Relaxed structures from a DFT study of NH2NH adsorbed on Rh(111)

They can include metastable forms and reference structures, such as a clean host or a free molecule. Learned potentials proposed many of the starting structures, and made any amorphous part.

A slab (H3N2Rh64), relaxed in rev-vdW-DF2 with the first 32 atoms held:
69
Lattice="10.7803 0 0 -5.3901 9.336 0 0 0 22.5" pbc="T T F"
Rh 0 1.556 6
Rh 2.695 1.556 6
Rh 5.39 1.556 6
Rh 8.085 1.556 6
Rh -1.347 3.89 6
Rh 1.347 3.89 6
Rh 4.043 3.89 6
Rh 6.738 3.89 6
Rh -2.695 6.224 6
Rh 0 6.224 6
Rh 2.695 6.224 6
Rh 5.39 6.224 6
Rh -4.043 8.558 6
Rh -1.348 8.558 6
Rh 1.348 8.558 6
Rh 4.043 8.558 6
Rh 1.347 0.778 8.2
Rh 4.043 0.778 8.2
Rh 6.738 0.778 8.2
Rh 9.433 0.778 8.2
Rh 0 3.112 8.2
Rh 2.695 3.112 8.2
Rh 5.39 3.112 8.2
Rh 8.085 3.112 8.2
Rh -1.347 5.446 8.2
Rh 1.347 5.446 8.2
Rh 4.043 5.446 8.2
Rh 6.738 5.446 8.2
Rh -2.695 7.78 8.2
Rh 0 7.78 8.2
Rh 2.695 7.78 8.2
Rh 5.39 7.78 8.2
Rh 2.692 0.003 10.363
Rh 5.388 0.025 10.396
Rh 8.077 0.006 10.365
Rh 10.774 0.002 10.364
Rh 1.343 2.337 10.36
Rh 4.041 2.34 10.361
Rh 6.732 2.338 10.367
Rh 9.424 2.339 10.364
Rh -0.001 4.674 10.363
Rh 2.711 4.661 10.396
Rh 5.385 4.669 10.371
Rh 8.067 4.663 10.39
Rh -1.349 7.006 10.361
Rh 1.345 7.006 10.372
Rh 4.039 7.002 10.364
Rh 6.731 7.001 10.363
Rh 2.631 1.532 12.519
Rh 8.103 1.541 12.528
Rh -0.016 1.559 12.529
Rh -1.338 3.898 12.53
Rh 1.327 3.895 12.533
Rh -2.695 6.238 12.528
Rh -0.003 6.231 12.533
Rh 2.692 6.224 12.537
Rh 5.376 6.26 12.526
Rh -4.053 8.554 12.531
Rh -1.359 8.555 12.531
Rh 1.335 8.572 12.538
Rh 4.028 8.559 12.531
Rh 5.35 1.556 12.614
Rh 4.007 3.872 12.618
Rh 6.785 3.92 12.582
N 4.915 2.85 14.173
N 6.119 3.549 14.565
H 4.371 2.528 14.984
H 6.753 2.939 15.098
H 5.902 4.409 15.085

A slab (H3N2Rh64), relaxed in rev-vdW-DF2 with the first 32 atoms held:
69
Lattice="10.7803 0 0 -5.3901 9.336 0 0 0 22.5" pbc="T T F"
Rh 0 1.556 6
Rh 2.695 1.556 6
Rh 5.39 1.556 6
Rh 8.085 1.556 6
Rh -1.347 3.89 6
Rh 1.347 3.89 6
Rh 4.043 3.89 6
Rh 6.738 3.89 6
Rh -2.695 6.224 6
Rh 0 6.224 6
Rh 2.695 6.224 6
Rh 5.39 6.224 6
Rh -4.043 8.558 6
Rh -1.348 8.558 6
Rh 1.348 8.558 6
Rh 4.043 8.558 6
Rh 1.347 0.778 8.2
Rh 4.043 0.778 8.2
Rh 6.738 0.778 8.2
Rh 9.433 0.778 8.2
Rh 0 3.112 8.2
Rh 2.695 3.112 8.2
Rh 5.39 3.112 8.2
Rh 8.085 3.112 8.2
Rh -1.347 5.446 8.2
Rh 1.347 5.446 8.2
Rh 4.043 5.446 8.2
Rh 6.738 5.446 8.2
Rh -2.695 7.78 8.2
Rh 0 7.78 8.2
Rh 2.695 7.78 8.2
Rh 5.39 7.78 8.2
Rh -0.004 0.006 10.365
Rh 2.689 0.022 10.39
Rh 5.38 0.003 10.361
Rh 8.08 0.003 10.362
Rh -1.351 2.339 10.364
Rh 1.352 2.335 10.373
Rh 4.043 2.334 10.366
Rh 6.73 2.34 10.36
Rh -0.002 4.669 10.36
Rh 2.707 4.657 10.387
Rh 5.368 4.659 10.389
Rh 8.068 4.674 10.365
Rh -1.362 7.009 10.361
Rh 1.341 7.001 10.362
Rh 4.035 7.001 10.365
Rh 6.726 7.005 10.366
Rh 5.419 1.54 12.513
Rh -0.029 1.562 12.531
Rh 8.08 1.562 12.529
Rh -1.374 3.9 12.529
Rh 1.291 3.925 12.516
Rh 6.726 3.893 12.533
Rh -2.71 6.231 12.531
Rh -0.025 6.237 12.527
Rh 5.376 6.234 12.53
Rh 2.671 6.257 12.531
Rh -4.059 8.561 12.532
Rh -1.355 8.555 12.53
Rh 1.337 8.563 12.529
Rh 4.034 8.565 12.53
Rh 2.684 1.56 12.611
Rh 4.011 3.897 12.661
N 2.959 2.149 14.616
N 3.457 3.496 14.561
H 2.682 4.11 14.857
H 3.688 1.545 15.014
H 2.092 2.065 15.162
